Relaxed surfaces of ZnBeTe2 (P-4m2)

Miller indices refer to the conventional cell with roughly a = 4.1 Å, c = 5.9 Å. A slab's termination, or an adsorbate's site, needn't be the most stable one. Unless it was free, the lattice is the bulk crystal's, which may come from another functional.

A (100) slab (4 Be, 8 Te and 4 Zn atoms), relaxed in r2SCAN with the first 8 atoms held:
16
Lattice="4.1517 0 0 0 5.9246 0 0 0 28.7911" pbc="T T F"
Zn 0 0 11.282
Te 2.076 1.602 11.282
Be 2.076 2.962 13.358
Te 0 4.323 13.358
Zn 0 0 15.433
Te 2.076 1.602 15.433
Be 2.076 2.962 17.509
Te 0 4.323 17.509
Te 2.076 1.745 7.03
Zn 0 0.408 7.646
Be 2.076 2.937 9.167
Te 0 4.301 9.203
Te 2.076 1.561 19.541
Zn 0 5.859 19.682
Be 2.076 3.336 21.145
Te 0 4.36 21.853

A (112) slab (7 Be, 14 Te and 7 Zn atoms), relaxed in r2SCAN:
28
Lattice="5.8714 0 0 0 8.3412 0 0 0 26.9407" pbc="T T F"
Te 4.491 2.009 6.962
Te 4.256 6.417 7.16
Zn 5.52 4.246 7.695
Be 5.531 0.012 7.757
Zn 3.064 2.144 9.173
Te 1.544 8.322 9.231
Be 2.995 6.314 9.267
Te 1.559 4.305 9.41
Te 4.474 6.248 11.288
Zn 0.063 0.088 11.404
Te 4.45 2.247 11.449
Be 0.068 4.236 11.404
Te 1.538 4.183 13.388
Be 2.994 2.179 13.47
Zn 3.024 6.35 13.47
Te 1.538 0.176 13.553
Be 0.068 0.122 15.537
Te 4.45 2.111 15.492
Zn 0.063 4.27 15.537
Te 4.474 6.452 15.653
Te 1.559 0.053 17.53
Te 1.544 4.378 17.71
Be 2.995 6.386 17.674
Zn 3.064 2.214 17.767
Zn 5.52 0.113 19.246
Be 5.531 4.347 19.184
Te 4.256 6.283 19.78
Te 4.491 2.349 19.979
